Relaxed structures: I4/mmm In(101) on Pnma BaI2(001)

14 cells of In(101) on 3 of BaI2(001), with [15-1] along [100]; the film is strained by +4.1% and +1.6% in the plane and −4.7% along its normal. The learned potential PET-MAD placed the film on the substrate, for up to three pairs of terminations. DFT then relaxed up to 6 Å on each side of the interface, with the rest of the substrate held and the rest of the film rigid, and the same atoms of each slab alone.

The interface (Ba24I48In70), relaxed in r2SCAN+rVV10:
142
Lattice="0 8.8954 0 -15.8553 0 0 0 0 46.08" pbc="T T F"
I -11.901 8.767 6.674
I -6.616 8.767 6.674
I -1.331 8.767 6.674
I -14.539 3.152 7.481
I -9.254 3.152 7.481
I -3.969 3.152 7.481
Ba -14.544 6.72 7.531
Ba -9.259 6.72 7.531
Ba -3.974 6.72 7.531
I -11.901 5.596 9.338
I -6.616 5.596 9.338
I -1.331 5.596 9.338
Ba -11.904 2.142 9.634
Ba -6.619 2.142 9.634
Ba -1.334 2.142 9.634
I -14.537 8.65 10.379
I -9.252 8.65 10.379
I -3.967 8.65 10.379
I -14.534 4.21 12.073
I -9.249 4.21 12.073
I -3.964 4.21 12.073
Ba -11.891 6.655 12.589
Ba -6.606 6.655 12.589
Ba -1.321 6.655 12.589
I -11.891 1.275 13.122
I -6.606 1.275 13.122
I -1.321 1.275 13.122
I -14.534 7.62 14.617
I -9.249 7.62 14.617
I -3.964 7.62 14.617
Ba -14.534 2.24 15.15
Ba -9.249 2.24 15.15
Ba -3.964 2.24 15.15
I -11.891 4.686 15.666
I -6.606 4.686 15.666
I -1.321 4.686 15.666
I -11.891 0.238 17.421
I -6.606 0.238 17.421
I -1.321 0.238 17.421
Ba -14.534 6.688 17.937
Ba -9.249 6.688 17.937
Ba -3.964 6.688 17.937
I -14.534 3.173 18.47
I -9.249 3.173 18.47
I -3.964 3.173 18.47
I -11.891 5.723 19.965
I -6.606 5.723 19.965
I -1.321 5.723 19.965
Ba -11.891 2.208 20.498
Ba -6.606 2.208 20.498
Ba -1.321 2.208 20.498
I -14.534 8.657 21.014
I -9.249 8.657 21.014
I -3.964 8.657 21.014
I -14.543 4.213 22.721
I -9.244 4.216 22.704
I -3.941 4.214 22.695
Ba -11.896 6.68 23.301
Ba -6.599 6.695 23.293
Ba -1.307 6.651 23.345
I -11.903 1.197 23.805
I -6.615 1.208 23.792
I -1.275 1.194 23.794
I -14.526 7.606 25.589
I -9.231 7.615 25.577
I -3.959 7.62 25.554
Ba -3.921 2.249 25.652
Ba -9.259 2.272 25.725
Ba -14.532 2.276 25.756
I -11.887 4.514 26.042
I -6.573 4.486 26.03
I -1.318 4.522 26.204
In -15.273 6.411 28.855
In -2.115 8.086 28.897
In -12.014 6.826 29.01
In -8.833 7.548 28.968
In -11.011 1.216 29.134
In -1.039 2.189 29.083
In -5.469 8.088 29.097
In -7.578 1.746 29.15
In -13.564 3.721 29.208
In -9.962 4.265 29.185
In -6.818 5.026 29.186
In -3.618 5.368 29.182
In -14.149 0.503 29.257
In -4.33 2.28 29.297
In -3.795 0.303 31.633
In -15.444 4.167 31.622
In -11.98 4.936 31.645
In -1.706 6.59 31.631
In -0.514 0.834 31.735
In -9.566 2.362 31.727
In -6.243 3.035 31.698
In -2.767 3.509 31.667
In -14.141 7.326 31.703
In -10.767 8.136 31.695
In -7.376 8.703 31.704
In -13.04 1.799 31.773
In -8.648 5.6 31.759
In -5.192 6.177 31.778
In -9.369 0.428 34.257
In -5.971 1.064 34.257
In -2.574 1.699 34.257
In -15.032 2.335 34.257
In -11.634 2.97 34.257
In -8.236 3.605 34.257
In -4.839 4.241 34.257
In -1.441 4.876 34.257
In -13.899 5.512 34.257
In -10.502 6.147 34.257
In -7.104 6.782 34.257
In -3.706 7.418 34.257
In -0.309 8.053 34.257
In -12.767 8.688 34.257
In -14.631 0.407 36.775
In -11.234 1.043 36.775
In -7.836 1.678 36.775
In -4.439 2.314 36.775
In -1.041 2.949 36.775
In -13.499 3.584 36.775
In -10.101 4.22 36.775
In -6.704 4.855 36.775
In -3.306 5.491 36.775
In -15.764 6.126 36.775
In -12.366 6.761 36.775
In -8.969 7.397 36.775
In -5.571 8.032 36.775
In -2.173 8.668 36.775
In -4.039 0.393 39.406
In -0.641 1.028 39.406
In -13.099 1.664 39.406
In -9.702 2.299 39.406
In -6.304 2.934 39.406
In -2.906 3.57 39.406
In -15.364 4.205 39.406
In -11.967 4.841 39.406
In -8.569 5.476 39.406
In -5.171 6.111 39.406
In -1.774 6.747 39.406
In -14.232 7.382 39.406
In -10.834 8.018 39.406
In -7.436 8.653 39.406

The strained slab of I4/mmm In(101) alone (In70), relaxed in r2SCAN+rVV10:
70
Lattice="0 8.8954 0 -15.8553 0 0 0 0 24" pbc="T T F"
In -14.476 0.352 6.895
In -11.079 0.987 6.895
In -7.681 1.622 6.895
In -4.284 2.258 6.895
In -0.886 2.893 6.895
In -13.344 3.528 6.895
In -9.946 4.164 6.895
In -6.549 4.799 6.895
In -3.151 5.435 6.895
In -15.609 6.07 6.895
In -12.211 6.705 6.895
In -8.814 7.341 6.895
In -5.416 7.976 6.895
In -2.019 8.612 6.895
In -3.945 0.344 9.459
In -0.548 0.979 9.459
In -13.005 1.615 9.459
In -9.608 2.25 9.459
In -6.21 2.885 9.459
In -2.813 3.521 9.459
In -15.27 4.156 9.459
In -11.873 4.792 9.459
In -8.475 5.427 9.459
In -5.078 6.062 9.459
In -1.68 6.698 9.459
In -14.138 7.333 9.459
In -10.74 7.968 9.459
In -7.343 8.604 9.459
In -9.256 0.374 11.995
In -5.858 1.009 11.995
In -2.46 1.645 11.995
In -14.918 2.28 11.995
In -11.521 2.915 11.995
In -8.123 3.551 11.995
In -4.726 4.186 11.995
In -1.328 4.822 11.995
In -13.786 5.457 11.995
In -10.388 6.092 11.995
In -6.991 6.728 11.995
In -3.593 7.363 11.995
In -0.195 7.998 11.995
In -12.653 8.634 11.995
In -14.518 0.353 14.513
In -11.12 0.988 14.513
In -7.723 1.624 14.513
In -4.325 2.259 14.513
In -0.927 2.894 14.513
In -13.385 3.53 14.513
In -9.988 4.165 14.513
In -6.59 4.801 14.513
In -3.193 5.436 14.513
In -15.65 6.071 14.513
In -12.253 6.707 14.513
In -8.855 7.342 14.513
In -5.458 7.977 14.513
In -2.06 8.613 14.513
In -3.925 0.338 17.144
In -0.528 0.974 17.144
In -12.986 1.609 17.144
In -9.588 2.244 17.144
In -6.191 2.88 17.144
In -2.793 3.515 17.144
In -15.251 4.151 17.144
In -11.853 4.786 17.144
In -8.456 5.421 17.144
In -5.058 6.057 17.144
In -1.66 6.692 17.144
In -14.118 7.328 17.144
In -10.721 7.963 17.144
In -7.323 8.598 17.144
